Relaxed crystal structures

BaInGeH (R-3m), relaxed in r2SCAN+rVV10:
{"group": "R-3m", "cell": {"a": 4.511, "c": 34.532}, "sites": [["Ba", "6c", 0, 0, 0.3855], ["In", "6c", 0, 0, 0.803], ["Ge", "6c", 0, 0, 0.1129], ["H", "6c", 0, 0, 0.3077]]}

BaInSiH (R-3m), relaxed in r2SCAN+rVV10:
{"group": "R-3m", "cell": {"a": 4.47, "c": 34.529}, "sites": [["Ba", "6c", 0, 0, 0.3857], ["In", "6c", 0, 0, 0.8025], ["Si", "6c", 0, 0, 0.1144], ["H", "6c", 0, 0, 0.3078]]}

BaInSiH (R-3m), relaxed in r2SCAN+rVV10:
{"group": "R-3m", "cell": {"a": 4.482, "c": 66.395}, "sites": [["Ba", "6c", 0, 0, 0.3606], ["Ba", "6c", 0, 0, 0.4408], ["In", "6c", 0, 0, 0.264], ["In", "6c", 0, 0, 0.1827], ["Si", "6c", 0, 0, 0.0604], ["Si", "6c", 0, 0, 0.1395], ["H", "6c", 0, 0, 0.32], ["H", "6c", 0, 0, 0.2353]]}

BaInGeH (R3m), relaxed in r2SCAN+rVV10:
{"group": "R3m", "cell": {"a": 4.448, "c": 34.005}, "sites": [["Ba", "3a", 0, 0, 0.3855], ["Ba", "3a", 0, 0, 0.6217], ["In", "3a", 0, 0, 0.8052], ["In", "3a", 0, 0, 0.1997], ["Ge", "3a", 0, 0, 0.1126], ["Ge", "3a", 0, 0, 0.8898], ["H", "3a", 0, 0, 0.3083], ["H", "3a", 0, 0, 1.0111]]}

BaInSiH (R3m), relaxed in r2SCAN+rVV10:
{"group": "R3m", "cell": {"a": 4.482, "c": 82.224}, "sites": [["Ba", "3a", 0, 0, 0.3553], ["Ba", "3a", 0, 0, 0.42], ["Ba", "3a", 0, 0, 0.4845], ["Ba", "3a", 0, 0, 0.549], ["Ba", "3a", 0, 0, 0.6447], ["In", "3a", 0, 0, 0.723], ["In", "3a", 0, 0, 0.7875], ["In", "3a", 0, 0, 0.8519], ["In", "3a", 0, 0, 0.9174], ["In", "3a", 0, 0, 0.2766], ["Si", "3a", 0, 0, 0.0494], ["Si", "3a", 0, 0, 0.114], ["Si", "3a", 0, 0, 0.1785], ["Si", "3a", 0, 0, 0.242], ["Si", "3a", 0, 0, 0.9525], ["H", "3a", 0, 0, 0.6782], ["H", "3a", 0, 0, 0.7464], ["H", "3a", 0, 0, 0.811], ["H", "3a", 0, 0, 0.8754], ["H", "3a", 0, 0, 0.3233]]}

BaInGeH (P63mc), relaxed in r2SCAN+rVV10:
{"group": "P6_3mc", "cell": {"a": 4.541, "c": 11.076}, "sites": [["Ba", "2b", "1/3", "2/3", 0], ["Ge", "2b", "1/3", "2/3", 0.6822], ["In", "2a", 0, 0, 0.2492], ["H", "2a", 0, 0, 0.4204]]}

BaInGeH (P3m1), relaxed in r2SCAN+rVV10:
{"group": "P3m1", "cell": {"a": 4.514, "c": 27.292}, "sites": [["Ba", "1b", "1/3", "2/3", 0.0602], ["Ba", "1b", "1/3", "2/3", 0.2558], ["Ba", "1b", "1/3", "2/3", 0.4501], ["Ba", "1b", "1/3", "2/3", 0.7388], ["Ba", "1c", "2/3", "1/3", 0.9425], ["In", "1c", "2/3", "1/3", 0.1659], ["In", "1c", "2/3", "1/3", 0.3601], ["In", "1c", "2/3", "1/3", 0.5576], ["In", "1a", 0, 0, 0.6346], ["In", "1a", 0, 0, 0.8407], ["Ge", "1a", 0, 0, 0.1436], ["Ge", "1a", 0, 0, 0.3379], ["Ge", "1a", 0, 0, 0.5294], ["Ge", "1c", "2/3", "1/3", 0.6655], ["Ge", "1b", "1/3", "2/3", 0.8681], ["H", "1c", "2/3", "1/3", 0.0377], ["H", "1c", "2/3", "1/3", 0.2374], ["H", "1c", "2/3", "1/3", 0.4316], ["H", "1a", 0, 0, 0.7712], ["H", "1a", 0, 0, 0.9881]]}

CaGaSiH (P3m1), relaxed in r2SCAN+rVV10:
{"group": "P3m1", "cell": {"a": 4.058, "c": 4.72}, "sites": [["Ca", "1a", 0, 0, 0], ["Ga", "1b", "1/3", "2/3", 0.4418], ["Si", "1c", "2/3", "1/3", 0.5623], ["H", "1b", "1/3", "2/3", 0.0754]]}
